Relaxed structures from a DFT study of C on Si's site next to O on C's site in SiC (P63mc)

They can include metastable forms and reference structures, such as a clean host or a free molecule. Learned potentials proposed many of the starting structures, and made any amorphous part.

A periodic cell (C200OSi199, charge +1, net moment 1 μB), relaxed in DD-r2SCAN (15.1% exact exchange):
400
Lattice="15.3472 0 0 -7.6736 13.2911 0 0 0 20.0951" pbc="T T T"
Si 0.001 -0.001 -0.001
Si 3.069 0 -0.001
Si 6.137 -0.001 -0.001
Si 9.206 -0.001 -0.001
Si 12.279 -0.001 -0.001
Si -1.534 2.657 0
Si 1.536 2.657 0.003
Si 4.602 2.657 0.003
Si 7.671 2.657 0
Si 10.743 2.657 0
Si -3.07 5.316 -0.002
Si 0 5.316 0.001
Si 3.069 5.317 0.003
Si 6.137 5.316 0.001
Si 9.207 5.316 -0.002
Si 1.534 7.976 0
Si 4.604 7.976 0
Si -0.002 10.634 -0.002
Si 3.069 10.633 -0.001
Si 6.139 10.634 -0.002
C -1.533 2.653 1.887
C 1.537 2.652 1.892
C 4.601 2.652 1.892
C 7.671 2.653 1.887
C 10.743 2.654 1.885
C 0.001 5.312 1.887
C 3.069 5.313 1.89
C 6.136 5.312 1.887
C 9.207 5.312 1.883
C 12.278 5.312 1.883
C -1.535 7.972 1.883
C 1.534 7.974 1.885
C 4.603 7.974 1.885
C 7.673 7.972 1.883
C 10.743 7.97 1.881
C -3.07 10.63 1.884
C -0.002 10.632 1.886
C 3.069 10.632 1.885
C 6.14 10.632 1.886
C 9.208 10.63 1.884
C -7.672 13.288 1.888
C -4.605 13.285 1.889
C -1.538 13.288 1.888
C 1.532 13.288 1.887
C 4.606 13.288 1.887
Si 0.002 1.768 2.518
Si 3.069 1.763 2.523
Si 6.136 1.768 2.518
Si 9.207 1.769 2.513
Si 12.278 1.769 2.513
Si -1.534 4.426 2.512
Si 1.536 4.424 2.518
Si 4.602 4.424 2.518
Si 7.672 4.426 2.512
Si 10.743 4.426 2.51
Si -3.069 7.083 2.508
Si 0.001 7.084 2.511
Si 3.069 7.086 2.513
Si 6.137 7.084 2.511
Si 9.207 7.083 2.508
Si -4.605 9.741 2.506
Si -1.535 9.742 2.51
Si 1.534 9.745 2.512
Si 4.604 9.745 2.512
Si 7.673 9.742 2.51
Si -6.139 12.4 2.514
Si -3.07 12.4 2.514
Si -0.004 12.404 2.517
Si 3.069 12.404 2.514
Si 6.141 12.404 2.517
C 0.004 1.765 4.412
C 3.069 1.75 4.427
C 6.134 1.765 4.412
C 9.206 1.768 4.405
C 12.279 1.768 4.405
C -1.533 4.423 4.404
C 1.537 4.417 4.413
C 4.6 4.417 4.413
C 7.67 4.423 4.404
C 10.743 4.424 4.402
C -3.068 7.079 4.4
C 0.003 7.08 4.403
C 3.069 7.084 4.405
C 6.135 7.08 4.403
C 9.206 7.079 4.4
C -4.605 9.735 4.402
C -1.535 9.738 4.405
C 1.533 9.745 4.405
C 4.605 9.745 4.405
C 7.673 9.738 4.405
C -6.138 12.393 4.414
C -3.071 12.393 4.414
C -0.008 12.404 4.415
C 3.069 12.404 4.407
C 6.146 12.404 4.415
Si 0.009 -0.001 5.039
Si 6.129 -0.001 5.039
Si 1.537 2.644 5.043
Si 4.601 2.644 5.043
Si 7.671 2.652 5.026
Si 10.743 2.652 5.023
Si 13.814 2.652 5.026
Si 0.003 5.307 5.025
Si 3.069 5.311 5.028
Si 6.135 5.307 5.025
Si 9.206 5.306 5.02
Si 12.279 5.306 5.02
Si -1.532 7.962 5.018
Si 1.535 7.971 5.023
Si 4.603 7.971 5.023
Si 7.67 7.962 5.018
Si 10.743 7.959 5.015
Si -3.069 10.618 5.014
Si -0.002 10.629 5.024
Si 3.069 10.632 5.024
Si 6.139 10.629 5.024
Si 9.207 10.618 5.014
Si -4.605 13.267 5.04
Si 1.532 13.29 5.027
Si 4.606 13.29 5.027
C 0.025 0 6.94
C 6.113 0 6.94
C 1.546 2.635 6.936
C 4.592 2.635 6.936
C -1.528 2.65 6.912
C 7.666 2.65 6.912
C 10.743 2.651 6.909
C 0.006 5.304 6.91
C 3.069 5.314 6.912
C 6.132 5.304 6.91
C 9.205 5.303 6.907
C 12.28 5.303 6.907
C -1.53 7.958 6.904
C 1.534 7.973 6.908
C 4.604 7.973 6.908
C 7.668 7.958 6.904
C 10.743 7.953 6.902
C -3.07 10.607 6.918
C -0.008 10.629 6.911
C 3.069 10.633 6.911
C 6.145 10.629 6.911
C 9.208 10.607 6.918
C 1.527 13.29 6.914
C 4.611 13.29 6.914
C -4.605 13.23 6.963
Si 7.659 0.882 7.543
Si 10.743 0.881 7.538
Si 13.826 0.882 7.543
Si 0.007 3.532 7.544
Si 6.131 3.532 7.544
Si 9.205 3.531 7.537
Si 12.28 3.531 7.537
Si -1.53 6.184 7.534
Si 1.535 6.201 7.538
Si 4.603 6.201 7.538
Si 7.668 6.184 7.534
Si 10.743 6.179 7.532
Si -3.066 8.822 7.524
Si 9.203 8.822 7.524
Si -0.001 8.854 7.534
Si 3.069 8.86 7.536
Si 6.139 8.854 7.534
Si -4.605 11.452 7.49
Si -1.54 11.516 7.532
Si 1.531 11.518 7.535
Si 4.607 11.518 7.535
Si 7.678 11.516 7.532
Si 1.577 0.867 7.601
Si 4.561 0.867 7.601
Si 3.069 3.548 7.552
O -4.605 11.163 9.289
C 7.619 0.877 9.431
C 10.743 0.878 9.428
C 13.866 0.877 9.431
C 0.01 3.536 9.432
C 6.128 3.536 9.432
C 9.202 3.528 9.427
C 12.283 3.528 9.427
C 3.069 3.572 9.439
C -1.533 6.187 9.425
C 1.532 6.211 9.429
C 4.606 6.211 9.429
C 7.67 6.187 9.425
C 10.743 6.177 9.423
C -3.071 8.821 9.416
C 9.208 8.821 9.416
C -0.009 8.862 9.424
C 3.069 8.867 9.426
C 6.147 8.862 9.424
C -1.597 11.517 9.419
C 1.518 11.52 9.425
C 4.62 11.52 9.425
C 7.735 11.517 9.419
C 1.716 0.862 9.535
C 4.422 0.862 9.535
Si 9.187 0 10.049
Si 12.298 0 10.049
Si 10.743 2.65 10.05
Si 9.204 5.298 10.048
Si 12.281 5.298 10.048
Si 10.743 7.934 10.048
Si -1.525 7.951 10.047
Si 1.534 7.982 10.048
Si 4.604 7.982 10.048
Si 7.663 7.951 10.047
Si -3.05 10.555 10.028
Si -0.016 10.632 10.046
Si 3.069 10.638 10.047
Si 6.154 10.632 10.046
Si 9.188 10.555 10.028
Si 0.078 0.003 10.069
Si 6.06 0.003 10.069
Si -1.522 2.653 10.053
Si 1.555 2.681 10.074
Si 4.582 2.681 10.074
Si 7.66 2.653 10.053
Si 0.006 5.313 10.052
Si 3.069 5.337 10.055
Si 6.131 5.313 10.052
C 3.069 0.476 10.228
C 3.069 0.087 11.747
C 0.004 0.01 11.932
C 6.134 0.01 11.932
C 9.202 0.005 11.93
C 12.283 0.005 11.93
C -1.533 2.662 11.934
C 1.532 2.687 11.946
C 4.606 2.687 11.946
C 7.671 2.662 11.934
C 10.743 2.658 11.932
C -3.07 5.315 11.931
C -0.002 5.327 11.934
C 3.069 5.335 11.938
C 6.14 5.327 11.934
C 9.207 5.315 11.931
C -1.54 7.98 11.927
C 1.532 7.986 11.931
C 4.606 7.986 11.931
C 7.678 7.98 11.927
C 10.743 7.969 11.925
C -6.106 10.649 11.879
C -3.103 10.649 11.879
C -0.01 10.642 11.923
C 3.069 10.641 11.928
C 6.148 10.642 11.923
Si -4.605 9.74 12.548
Si -1.542 9.756 12.542
Si 7.679 9.756 12.542
Si -6.113 12.443 12.491
Si -3.096 12.443 12.491
Si 0.003 1.788 12.564
Si 3.069 1.812 12.555
Si 6.135 1.788 12.564
Si 9.206 1.777 12.562
Si 12.279 1.777 12.562
Si -1.533 4.435 12.564
Si 7.671 4.435 12.564
Si 10.743 4.429 12.562
Si 1.533 4.453 12.571
Si 4.604 4.453 12.571
Si -3.069 7.084 12.56
Si -0.001 7.098 12.562
Si 3.069 7.103 12.564
Si 6.139 7.098 12.562
Si 9.207 7.084 12.56
Si 1.532 9.756 12.558
Si 4.606 9.756 12.558
Si -0.006 12.413 12.558
Si 3.069 12.413 12.558
Si 6.143 12.413 12.558
C 0.001 1.782 14.449
C 3.069 1.784 14.444
C 6.136 1.782 14.449
C -3.071 7.091 14.446
C -0.003 7.099 14.45
C 6.14 7.099 14.45
C 9.209 7.091 14.446
C -4.605 9.75 14.43
C -1.546 9.759 14.431
C 1.531 9.756 14.446
C 4.607 9.756 14.446
C 7.684 9.759 14.431
C -6.119 12.421 14.399
C -3.09 12.421 14.399
C -0.005 12.412 14.444
C 3.069 12.412 14.447
C 6.143 12.412 14.444
C 9.207 1.777 14.45
C 12.278 1.777 14.45
C -1.534 4.436 14.452
C 1.534 4.444 14.457
C 4.604 4.444 14.457
C 7.672 4.436 14.452
C 10.743 4.433 14.45
C 3.069 7.101 14.452
Si -6.132 10.648 15.05
Si -3.078 10.648 15.05
Si 0.009 0.007 15.053
Si 3.069 0.014 15.058
Si 6.129 0.007 15.053
Si 9.206 0.006 15.07
Si 12.279 0.006 15.07
Si -1.535 2.664 15.073
Si 1.534 2.67 15.072
Si 4.604 2.67 15.072
Si 7.673 2.664 15.073
Si 10.743 2.661 15.073
Si -3.07 5.319 15.073
Si -0.002 5.326 15.076
Si 3.069 5.329 15.078
Si 6.14 5.326 15.076
Si 9.208 5.319 15.073
Si -4.605 7.977 15.066
Si -1.539 7.983 15.066
Si 1.533 7.984 15.073
Si 4.605 7.984 15.073
Si 7.677 7.983 15.066
Si -0.005 10.641 15.064
Si 3.069 10.641 15.069
Si 6.143 10.641 15.064
C 0.006 0.002 16.942
C 3.069 0.006 16.943
C 6.132 0.002 16.942
C -4.605 7.98 16.949
C -1.537 7.982 16.949
C 7.674 7.982 16.949
C -6.137 10.642 16.938
C -3.072 10.642 16.938
C -0.004 10.636 16.949
C 6.142 10.636 16.949
C 9.206 0.002 16.953
C 12.279 0.002 16.953
C -1.534 2.662 16.956
C 1.535 2.664 16.955
C 4.603 2.664 16.955
C 7.672 2.662 16.956
C 10.743 2.66 16.956
C -3.07 5.32 16.955
C -0.001 5.322 16.958
C 3.069 5.323 16.96
C 6.139 5.322 16.958
C 9.208 5.32 16.955
C 1.533 7.98 16.955
C 4.604 7.98 16.955
C 3.069 10.637 16.953
Si 1.536 0.891 17.58
Si 4.602 0.891 17.58
Si 7.67 0.887 17.579
Si 10.743 0.888 17.584
Si 13.815 0.887 17.579
Si 0 3.548 17.586
Si 3.069 3.55 17.587
Si 6.138 3.548 17.586
Si 9.207 3.546 17.585
Si 12.278 3.546 17.585
Si -1.536 6.207 17.583
Si 1.534 6.208 17.587
Si 4.604 6.208 17.587
Si 7.674 6.207 17.583
Si 10.743 6.206 17.582
Si -3.071 8.868 17.575
Si -0.002 8.865 17.582
Si 3.069 8.865 17.584
Si 6.139 8.865 17.582
Si 9.208 8.868 17.575
Si -4.605 11.526 17.575
Si -1.538 11.523 17.576
Si 1.533 11.521 17.581
Si 4.605 11.521 17.581
Si 7.676 11.523 17.576
C 1.535 0.886 19.472
C 4.602 0.886 19.472
C 7.67 0.885 19.472
C 10.743 0.885 19.475
C 13.815 0.885 19.472
C 0.001 3.544 19.477
C 3.069 3.545 19.478
C 6.137 3.544 19.477
C 9.207 3.543 19.475
C 12.278 3.543 19.475
C -1.535 6.204 19.474
C 1.534 6.204 19.477
C 4.603 6.204 19.477
C 7.673 6.204 19.474
C 10.743 6.203 19.472
C -3.07 8.864 19.468
C -0.001 8.862 19.473
C 3.069 8.862 19.474
C 6.139 8.862 19.473
C 9.208 8.864 19.468
C -4.605 11.52 19.468
C -1.537 11.52 19.469
C 1.533 11.519 19.472
C 4.605 11.519 19.472
C 7.675 11.52 19.469
Si -4.605 7.975 20.089
Si -1.535 7.976 20.092
Si 7.673 7.976 20.092
Si -6.139 10.634 20.091
Si -3.07 10.634 20.091

A periodic cell (C200OSi199), relaxed in DD-r2SCAN (15.1% exact exchange):
400
Lattice="15.3472 0 0 -7.6736 13.2911 0 0 0 20.0951" pbc="T T T"
Si 0.002 0 -0.001
Si 3.069 0 -0.001
Si 6.136 0 -0.001
Si 9.206 -0.001 -0.001
Si 12.279 -0.001 -0.001
Si -1.533 2.657 0
Si 1.536 2.657 0.003
Si 4.602 2.657 0.003
Si 7.672 2.657 0
Si 10.743 2.657 0
Si -3.069 5.316 -0.002
Si 0.001 5.316 0.001
Si 3.069 5.316 0.003
Si 6.138 5.316 0.001
Si 9.208 5.316 -0.002
Si 1.534 7.976 0
Si 4.604 7.976 0
Si -0.002 10.634 -0.002
Si 3.069 10.633 -0.001
Si 6.14 10.634 -0.002
C -1.533 2.654 1.887
C 1.537 2.652 1.892
C 4.601 2.652 1.892
C 7.671 2.654 1.887
C 10.743 2.654 1.885
C 0.002 5.312 1.887
C 3.069 5.313 1.889
C 6.137 5.312 1.887
C 9.207 5.312 1.884
C 12.278 5.312 1.884
C -1.535 7.972 1.884
C 1.534 7.973 1.885
C 4.604 7.973 1.885
C 7.673 7.972 1.884
C 10.743 7.971 1.881
C -3.07 10.63 1.885
C -0.002 10.632 1.886
C 3.069 10.632 1.885
C 6.14 10.632 1.886
C 9.209 10.63 1.885
C -7.671 13.288 1.888
C -4.604 13.286 1.889
C -1.538 13.288 1.888
C 1.533 13.288 1.886
C 4.606 13.288 1.886
Si 0.002 1.768 2.519
Si 3.069 1.763 2.526
Si 6.136 1.768 2.519
Si 9.207 1.769 2.515
Si 12.279 1.769 2.515
Si -1.533 4.426 2.514
Si 1.536 4.423 2.52
Si 4.603 4.423 2.52
Si 7.672 4.426 2.514
Si 10.743 4.426 2.512
Si -3.069 7.083 2.509
Si 0.001 7.084 2.512
Si 3.069 7.086 2.514
Si 6.137 7.084 2.512
Si 9.207 7.083 2.509
Si -4.604 9.741 2.509
Si -1.535 9.743 2.511
Si 1.534 9.745 2.513
Si 4.604 9.745 2.513
Si 7.673 9.743 2.511
Si -6.138 12.401 2.517
Si -3.071 12.401 2.517
Si -0.003 12.404 2.517
Si 3.069 12.404 2.515
Si 6.141 12.404 2.517
C 0.004 1.765 4.412
C 3.069 1.751 4.427
C 6.135 1.765 4.412
C 9.206 1.768 4.406
C 12.28 1.768 4.406
C -1.532 4.423 4.404
C 1.537 4.417 4.412
C 4.601 4.417 4.412
C 7.671 4.423 4.404
C 10.743 4.424 4.403
C -3.068 7.079 4.401
C 0.003 7.08 4.403
C 3.069 7.084 4.403
C 6.136 7.08 4.403
C 9.207 7.079 4.401
C -4.604 9.735 4.403
C -1.535 9.738 4.406
C 1.534 9.744 4.405
C 4.605 9.744 4.405
C 7.674 9.738 4.406
C -6.137 12.394 4.414
C -3.072 12.394 4.414
C -0.006 12.403 4.412
C 3.069 12.404 4.407
C 6.145 12.403 4.412
Si 0.008 -0.001 5.041
Si 6.131 -0.001 5.041
Si 1.537 2.644 5.048
Si 4.602 2.644 5.048
Si -1.531 2.652 5.03
Si 7.67 2.652 5.03
Si 10.743 2.652 5.026
Si 0.004 5.306 5.029
Si 3.069 5.31 5.029
Si 6.135 5.306 5.029
Si 9.206 5.306 5.023
Si 12.279 5.306 5.023
Si -1.532 7.962 5.021
Si 1.535 7.97 5.024
Si 4.603 7.97 5.024
Si 7.67 7.962 5.021
Si 10.743 7.959 5.017
Si -3.07 10.62 5.018
Si -0.001 10.63 5.025
Si 3.069 10.632 5.026
Si 6.14 10.63 5.025
Si 9.208 10.62 5.018
Si -4.604 13.269 5.048
Si 1.532 13.289 5.029
Si 4.606 13.289 5.029
C 1.545 2.633 6.934
C 4.593 2.633 6.934
C -1.527 2.651 6.913
C 7.665 2.651 6.913
C 10.743 2.651 6.91
C 0.007 5.304 6.911
C 3.069 5.315 6.908
C 6.132 5.304 6.911
C 9.205 5.303 6.907
C 12.281 5.303 6.907
C -1.53 7.959 6.905
C 1.535 7.972 6.908
C 4.604 7.972 6.908
C 7.669 7.959 6.905
C 10.743 7.954 6.903
C -3.072 10.609 6.92
C -0.007 10.629 6.911
C 3.069 10.633 6.911
C 6.145 10.629 6.911
C 9.21 10.609 6.921
C -7.652 13.29 6.933
C -1.557 13.29 6.933
C 1.528 13.289 6.914
C 4.611 13.289 6.914
C -4.604 13.233 6.966
Si 7.658 0.882 7.545
Si 10.743 0.881 7.54
Si 13.827 0.882 7.545
Si 9.203 3.531 7.54
Si 12.283 3.531 7.54
Si -1.529 6.184 7.537
Si 1.536 6.199 7.541
Si 4.602 6.199 7.541
Si 7.667 6.184 7.537
Si 10.743 6.179 7.534
Si -3.066 8.825 7.527
Si 9.204 8.825 7.527
Si 0 8.854 7.536
Si 3.069 8.86 7.537
Si 6.139 8.854 7.536
Si -4.604 11.461 7.501
Si -1.539 11.517 7.535
Si 1.531 11.518 7.537
Si 4.608 11.518 7.537
Si 7.678 11.517 7.535
Si 1.572 0.864 7.614
Si 4.567 0.864 7.614
Si 0.012 3.531 7.558
Si 3.069 3.546 7.555
Si 6.127 3.531 7.558
O -4.604 11.179 9.296
C 7.621 0.877 9.431
C 10.743 0.877 9.429
C 13.865 0.877 9.431
C 0.019 3.539 9.44
C 6.12 3.539 9.44
C 9.201 3.527 9.429
C 12.285 3.527 9.429
C 3.069 3.579 9.43
C -1.532 6.189 9.426
C 1.533 6.212 9.429
C 4.605 6.212 9.429
C 7.671 6.189 9.426
C 10.743 6.177 9.424
C -3.073 8.824 9.417
C 9.211 8.824 9.417
C -0.007 8.861 9.425
C 3.069 8.867 9.427
C 6.146 8.861 9.425
C -1.593 11.513 9.421
C 1.519 11.52 9.426
C 4.62 11.52 9.426
C 7.731 11.513 9.421
C 1.688 0.864 9.521
C 4.451 0.864 9.521
Si 9.185 0.002 10.049
Si 12.301 0.002 10.049
Si 10.743 2.65 10.049
Si 9.202 5.298 10.048
Si 12.283 5.298 10.048
Si 10.743 7.936 10.048
Si -1.526 7.953 10.048
Si 1.534 7.979 10.048
Si 4.605 7.979 10.048
Si 7.664 7.953 10.048
Si -3.049 10.56 10.032
Si -0.019 10.632 10.047
Si 3.069 10.638 10.047
Si 6.157 10.632 10.047
Si 9.187 10.56 10.032
Si 0.087 0.008 10.062
Si 6.052 0.008 10.062
Si 1.595 2.64 10.089
Si 4.543 2.64 10.089
Si -1.51 2.655 10.051
Si 7.648 2.655 10.051
Si 0.009 5.305 10.051
Si 3.069 5.328 10.052
Si 6.13 5.305 10.051
C 3.069 0.7 10.311
C 3.069 0.071 11.779
C 0.009 0.007 11.931
C 6.129 0.007 11.931
C 9.202 0.003 11.93
C 12.284 0.003 11.93
C -1.534 2.659 11.934
C 7.672 2.659 11.934
C 10.743 2.656 11.933
C -3.069 5.313 11.931
C -0.002 5.328 11.936
C 3.069 5.332 11.937
C 6.14 5.328 11.936
C 9.207 5.313 11.931
C -1.539 7.978 11.928
C 1.533 7.985 11.931
C 4.606 7.985 11.931
C 7.677 7.978 11.928
C 10.743 7.967 11.926
C -6.111 10.644 11.881
C -3.098 10.644 11.881
C -0.009 10.641 11.924
C 3.069 10.641 11.929
C 6.147 10.641 11.924
C 1.52 2.69 11.956
C 4.618 2.69 11.956
Si 3.069 1.793 12.496
Si -4.604 9.742 12.546
Si -1.542 9.755 12.539
Si 7.681 9.755 12.539
Si -6.097 12.442 12.492
Si -3.111 12.442 12.492
Si 0.007 1.787 12.563
Si 6.131 1.787 12.563
Si 9.205 1.776 12.559
Si 12.281 1.776 12.559
Si -1.53 4.431 12.561
Si 1.533 4.445 12.569
Si 4.606 4.445 12.569
Si 7.668 4.431 12.561
Si 10.743 4.428 12.56
Si -3.068 7.083 12.558
Si 0 7.095 12.56
Si 3.069 7.099 12.562
Si 6.139 7.095 12.56
Si 9.207 7.083 12.558
Si 1.532 9.755 12.557
Si 4.607 9.755 12.557
Si -0.011 12.414 12.555
Si 3.069 12.413 12.556
Si 6.15 12.414 12.555
C 3.069 1.792 14.434
C -3.07 7.091 14.447
C -0.003 7.099 14.45
C 9.209 7.091 14.447
C -4.604 9.75 14.43
C -1.546 9.759 14.431
C 1.531 9.756 14.446
C 4.607 9.756 14.446
C 7.684 9.759 14.431
C -6.12 12.42 14.404
C -3.088 12.42 14.404
C -0.005 12.412 14.444
C 3.069 12.412 14.447
C 6.144 12.412 14.444
C 0.001 1.78 14.451
C 6.137 1.78 14.451
C 9.207 1.777 14.45
C 12.279 1.777 14.45
C -1.534 4.435 14.452
C 1.534 4.446 14.458
C 4.604 4.446 14.458
C 7.672 4.435 14.452
C 10.743 4.433 14.45
C 3.069 7.101 14.452
C 6.141 7.099 14.45
Si 3.069 0.026 15.049
Si -6.131 10.651 15.048
Si -3.078 10.651 15.048
Si 0.011 0.007 15.052
Si 6.127 0.007 15.052
Si 9.205 0.005 15.067
Si 12.28 0.005 15.067
Si -1.532 2.662 15.071
Si 1.543 2.666 15.064
Si 4.596 2.666 15.064
Si 7.67 2.662 15.071
Si 10.743 2.66 15.071
Si -3.069 5.318 15.07
Si 0 5.324 15.073
Si 3.069 5.327 15.076
Si 6.138 5.324 15.073
Si 9.207 5.318 15.07
Si -4.604 7.978 15.064
Si -1.539 7.984 15.064
Si 1.533 7.983 15.07
Si 4.605 7.983 15.07
Si 7.677 7.984 15.064
Si -0.006 10.641 15.062
Si 3.069 10.64 15.067
Si 6.144 10.641 15.062
C 0.006 0.002 16.944
C 3.069 0.007 16.943
C 6.133 0.002 16.944
C -4.604 7.98 16.949
C -1.537 7.981 16.95
C 7.675 7.981 16.95
C -6.137 10.641 16.939
C -3.072 10.641 16.939
C -0.004 10.636 16.949
C 6.142 10.636 16.949
C 9.207 0.002 16.953
C 12.279 0.002 16.953
C -1.534 2.661 16.956
C 1.534 2.665 16.955
C 4.604 2.665 16.955
C 7.672 2.661 16.956
C 10.743 2.66 16.956
C -3.07 5.319 16.955
C -0.001 5.322 16.958
C 3.069 5.323 16.96
C 6.14 5.322 16.958
C 9.208 5.319 16.955
C 1.534 7.98 16.955
C 4.605 7.98 16.955
C 3.069 10.636 16.952
Si 1.537 0.892 17.577
Si 4.602 0.892 17.577
Si 7.669 0.887 17.578
Si 10.743 0.887 17.582
Si 13.816 0.887 17.578
Si 0.001 3.547 17.584
Si 3.069 3.548 17.584
Si 6.137 3.547 17.584
Si 9.207 3.546 17.584
Si 12.278 3.546 17.584
Si -1.536 6.207 17.582
Si 1.534 6.207 17.586
Si 4.604 6.207 17.586
Si 7.674 6.207 17.582
Si 10.743 6.206 17.581
Si -3.071 8.868 17.575
Si -0.001 8.865 17.581
Si 3.069 8.864 17.583
Si 6.14 8.865 17.581
Si 9.209 8.868 17.575
Si -4.604 11.528 17.573
Si -1.538 11.524 17.575
Si 1.533 11.521 17.58
Si 4.606 11.521 17.58
Si 7.676 11.524 17.575
C 1.536 0.886 19.473
C 4.603 0.886 19.473
C 7.671 0.885 19.472
C 10.743 0.885 19.474
C 13.815 0.885 19.472
C 0.001 3.544 19.477
C 3.069 3.545 19.477
C 6.137 3.544 19.477
C 9.207 3.543 19.475
C 12.278 3.543 19.475
C -1.535 6.204 19.474
C 1.534 6.204 19.477
C 4.604 6.204 19.477
C 7.673 6.204 19.474
C 10.743 6.203 19.472
C -3.07 8.863 19.469
C -0.001 8.862 19.473
C 3.069 8.862 19.474
C 6.139 8.862 19.473
C 9.208 8.863 19.469
C -4.604 11.52 19.468
C -1.536 11.519 19.47
C 1.533 11.519 19.472
C 4.605 11.519 19.472
C 7.675 11.519 19.47
Si -4.604 7.975 20.09
Si -1.535 7.976 20.092
Si 7.674 7.976 20.092
Si -6.138 10.634 20.091
Si -3.07 10.634 20.091
